Relaxed structures: I4/mcm Ta2Si(211) on Pnma PtSi(011)

3 cells of Ta2Si(211) on 3 of PtSi(011), with [11-3] along [11-1]; the film is strained by +3.0% and −4.3% in the plane and +0.7% along its normal. The learned potential PET-MAD placed the film on the substrate, for up to three pairs of terminations. DFT then relaxed up to 6 Å on each side of the interface, with the rest of the substrate held and the rest of the film rigid, and the same atoms of each slab alone.

The interface (48 Pt, 78 Si and 60 Ta atoms), relaxed in r2SCAN+rVV10:
186
Lattice="5.6106 6.9418 0 -11.2212 6.9418 0 0 0 38.4" pbc="T T F"
Si -0.97 3.049 7.514
Si -7.446 6.523 7.519
Si -1.835 6.523 7.519
Si 3.776 6.523 7.519
Si -6.581 9.991 7.514
Si -0.97 9.991 7.514
Pt -5.614 5.12 8.331
Pt -0.003 5.12 8.331
Pt -8.42 8.592 8.327
Pt -2.809 8.592 8.327
Pt 2.801 8.592 8.327
Pt -5.614 12.062 8.331
Pt -0.045 1.035 8.565
Pt -2.765 4.506 8.561
Pt 2.845 4.506 8.561
Pt -5.656 7.977 8.565
Pt -0.045 7.977 8.565
Pt -2.765 11.448 8.561
Si -4.596 3.086 9.292
Si 1.015 3.086 9.292
Si -9.436 6.558 9.296
Si -3.825 6.558 9.296
Si 1.786 6.558 9.296
Si -4.596 10.027 9.292
Si -1.773 1.318 10.444
Si -6.643 4.788 10.447
Si -1.032 4.788 10.447
Si -7.383 8.26 10.444
Si -1.773 8.26 10.444
Si -6.643 11.73 10.447
Pt -2.805 3.368 11.314
Pt -5.612 6.839 11.316
Pt -0.002 6.839 11.316
Pt -8.416 10.31 11.314
Pt -2.805 10.31 11.314
Pt -5.612 13.781 11.316
Pt 0.022 2.785 11.578
Pt -8.439 6.256 11.576
Pt -2.829 6.256 11.576
Pt 2.782 6.256 11.576
Pt -5.589 9.727 11.578
Pt 0.022 9.727 11.578
Si -4.616 4.842 12.451
Si 0.995 4.842 12.451
Si -9.411 8.313 12.451
Si -3.8 8.313 12.451
Si 1.81 8.313 12.451
Si -4.616 11.784 12.451
Si -1.809 3.104 13.533
Si -6.56 6.606 13.521
Si -1.05 6.568 13.499
Si 4.619 6.595 13.541
Si -7.371 10.092 13.507
Si -1.803 10.053 13.51
Pt -0.038 8.617 14.334
Pt -5.582 8.67 14.341
Pt -8.322 5.179 14.35
Pt -2.82 5.203 14.411
Pt 2.81 5.174 14.355
Pt -8.369 8.073 14.535
Pt -0.071 1.69 14.57
Pt -5.573 4.568 14.648
Pt -0.059 4.555 14.631
Pt 2.741 8.041 14.585
Pt -5.541 11.569 14.682
Pt -2.812 8.148 14.769
Si 1.752 3.146 15.43
Si -3.841 3.146 15.492
Si 0.921 6.614 15.5
Si -10.112 6.651 15.526
Si -4.575 6.678 15.558
Si -3.736 10.209 15.736
Si -1.655 4.804 16.645
Si 3.823 4.851 16.599
Si -7.348 4.987 16.641
Si -1.078 8.411 16.622
Si -6.523 8.467 16.616
Si -1.025 1.379 16.803
Pt 2.65 6.919 17.25
Pt -8.414 7.022 17.188
Pt -5.581 10.502 17.369
Pt -5.66 3.526 17.473
Pt -2.776 6.928 17.456
Pt -2.848 2.781 17.649
Pt -8.623 9.735 17.583
Pt -0.061 6.397 17.737
Pt -5.548 6.511 17.723
Pt -2.892 10.36 18.234
Si 1.918 4.866 18.334
Si -3.773 4.844 18.355
Si 0.653 1.457 18.531
Pt -0.38 3.683 18.53
Pt 4.946 6.247 18.486
Si -4.039 12.513 18.52
Si 0.96 8.371 18.562
Si -4.551 8.552 18.736
Si -8.478 7.95 19.761
Si -1.111 10.253 19.858
Si 0.55 5.623 20.031
Ta -5.27 10.858 20.126
Ta -1.578 1.586 20.158
Ta -3.444 6.445 20.221
Ta -4.161 3.154 20.432
Ta 3.205 5.468 20.548
Ta 1.299 3.104 20.631
Ta -8.109 5.48 20.615
Ta -6.096 7.706 20.648
Ta -0.728 7.779 20.584
Ta -10.652 6.861 20.918
Ta -1.488 4.503 21.038
Si -5.59 5.237 21.036
Ta -3.209 9.187 21.007
Si -7.422 9.906 21.042
Si 1.833 7.569 21.104
Si -6.253 11.862 22.336
Si -2.563 2.547 22.356
Si -4.409 7.243 22.454
Ta -8.502 7.973 22.519
Ta 0.796 5.582 22.579
Ta -1.034 10.255 22.585
Ta -0.058 2.421 22.927
Ta -3.759 11.654 22.949
Ta -3.872 4.721 22.971
Ta -1.89 7.029 22.962
Ta 3.597 7.024 22.985
Ta -5.749 9.398 23.016
Ta 2.79 3.828 23.389
Ta -6.589 6.128 23.382
Ta 0.879 8.443 23.398
Si -1.382 4.533 23.605
Si -10.702 6.869 23.554
Si -3.231 9.173 23.606
Si -0.197 6.496 24.841
Si -9.553 8.817 24.811
Si -2.068 11.13 24.835
Ta -2.495 2.582 24.971
Ta -4.354 7.209 25.017
Ta -6.22 11.859 24.965
Ta -5.168 4.001 25.378
Ta 0.348 4.025 25.447
Ta -9.003 6.338 25.447
Ta 2.313 6.315 25.378
Ta -7.038 8.629 25.378
Ta -1.522 8.652 25.447
Ta -0.529 0.835 25.822
Ta -2.399 5.463 25.822
Ta -4.269 10.091 25.822
Si 2.841 3.817 26.016
Si -6.51 6.131 26.016
Si 0.971 8.445 26.016
Si -3.468 3.441 27.237
Si 4.013 5.755 27.237
Si -5.338 8.069 27.237
Ta -0.133 6.47 27.486
Ta -9.484 8.784 27.486
Ta -2.003 11.098 27.486
Ta -0.929 3.259 27.811
Ta -2.8 7.886 27.811
Ta -4.67 12.514 27.811
Ta -4.821 5.565 27.893
Ta 2.66 7.879 27.893
Ta -6.691 10.193 27.893
Ta 1.791 4.674 28.28
Ta -7.56 6.988 28.28
Ta -0.079 9.302 28.28
Si -0.454 0.756 28.371
Si -2.324 5.384 28.371
Si -4.194 10.012 28.371
Ta -3.455 3.42 29.827
Ta 4.026 5.734 29.827
Ta -5.325 8.048 29.827
Si 0.738 2.752 29.875
Si -1.133 7.38 29.875
Si -3.003 12.008 29.875
Ta -6.078 4.818 30.18
Ta -0.708 4.849 30.199
Ta 1.403 7.132 30.18
Ta -10.059 7.163 30.199
Ta -7.948 9.446 30.18
Ta -2.578 9.477 30.199
Ta -1.518 1.603 30.482
Ta -3.389 6.231 30.482
Ta -5.259 10.859 30.482
Si 1.875 4.674 30.995
Si -7.476 6.987 30.995
Si 0.005 9.302 30.995

The strained slab of I4/mcm Ta2Si(211) alone (30 Si and 60 Ta atoms), relaxed in r2SCAN+rVV10:
90
Lattice="5.6106 6.9418 0 -11.2212 6.9418 0 0 0 25.6" pbc="T T F"
Si 0.665 5.563 7.221
Si -8.686 7.877 7.22
Si -1.205 10.191 7.22
Ta -1.487 1.639 7.735
Ta -3.357 6.267 7.735
Ta -5.228 10.894 7.735
Ta -4.232 3.068 7.985
Ta 1.189 3.137 8.039
Ta 3.249 5.382 7.985
Ta -8.162 5.451 8.039
Ta -6.103 7.696 7.985
Ta -0.681 7.764 8.039
Si -5.626 5.18 8.243
Si 1.855 7.493 8.243
Si -7.496 9.807 8.243
Ta -1.413 4.477 8.375
Ta -10.764 6.791 8.375
Ta -3.283 9.105 8.375
Si -2.589 2.565 9.811
Si -4.459 7.193 9.811
Si -6.329 11.82 9.811
Ta 0.818 5.597 9.925
Ta -8.533 7.911 9.925
Ta -1.052 10.225 9.925
Ta -0.078 2.375 10.335
Ta -3.956 4.699 10.347
Ta -1.948 7.003 10.335
Ta 3.525 7.013 10.347
Ta -5.826 9.327 10.347
Ta -3.818 11.631 10.335
Ta 2.731 3.762 10.741
Ta -6.62 6.075 10.741
Ta 0.861 8.389 10.741
Si -1.408 4.51 10.974
Si -10.759 6.824 10.974
Si -3.279 9.138 10.974
Si -0.225 6.448 12.209
Si -9.576 8.762 12.209
Si -2.096 11.076 12.209
Ta -2.507 2.528 12.386
Ta -4.377 7.156 12.386
Ta -6.247 11.784 12.386
Ta -5.195 3.944 12.759
Ta 0.32 3.968 12.829
Ta -9.031 6.282 12.829
Ta 2.286 6.258 12.759
Ta -7.065 8.572 12.759
Ta -1.55 8.596 12.829
Ta -0.556 0.778 13.204
Ta -2.427 5.406 13.204
Ta -4.297 10.034 13.204
Si 2.813 3.761 13.397
Si -6.538 6.075 13.397
Si 0.943 8.389 13.397
Si -3.496 3.384 14.618
Si 3.985 5.698 14.618
Si -5.366 8.012 14.618
Ta -0.161 6.413 14.867
Ta -9.512 8.727 14.867
Ta -2.031 11.041 14.867
Ta -0.957 3.202 15.192
Ta -2.827 7.83 15.192
Ta -4.697 12.458 15.192
Ta -4.849 5.508 15.274
Ta 2.632 7.822 15.274
Ta -6.719 10.136 15.274
Ta 1.763 4.617 15.661
Ta -7.588 6.931 15.661
Ta -0.107 9.245 15.661
Si -0.481 0.7 15.752
Si -2.352 5.328 15.752
Si -4.222 9.956 15.752
Ta -3.482 3.363 17.208
Ta 3.998 5.677 17.208
Ta -5.353 7.991 17.208
Si 0.71 2.696 17.256
Si -1.16 7.323 17.256
Si -3.03 11.951 17.256
Ta -6.105 4.761 17.561
Ta -0.736 4.792 17.58
Ta -10.087 7.106 17.58
Ta 1.376 7.075 17.561
Ta -7.975 9.389 17.561
Ta -2.606 9.42 17.58
Ta -1.546 1.546 17.863
Ta -3.416 6.174 17.863
Ta -5.286 10.802 17.863
Si 1.848 4.617 18.376
Si -7.503 6.931 18.376
Si -0.022 9.245 18.376
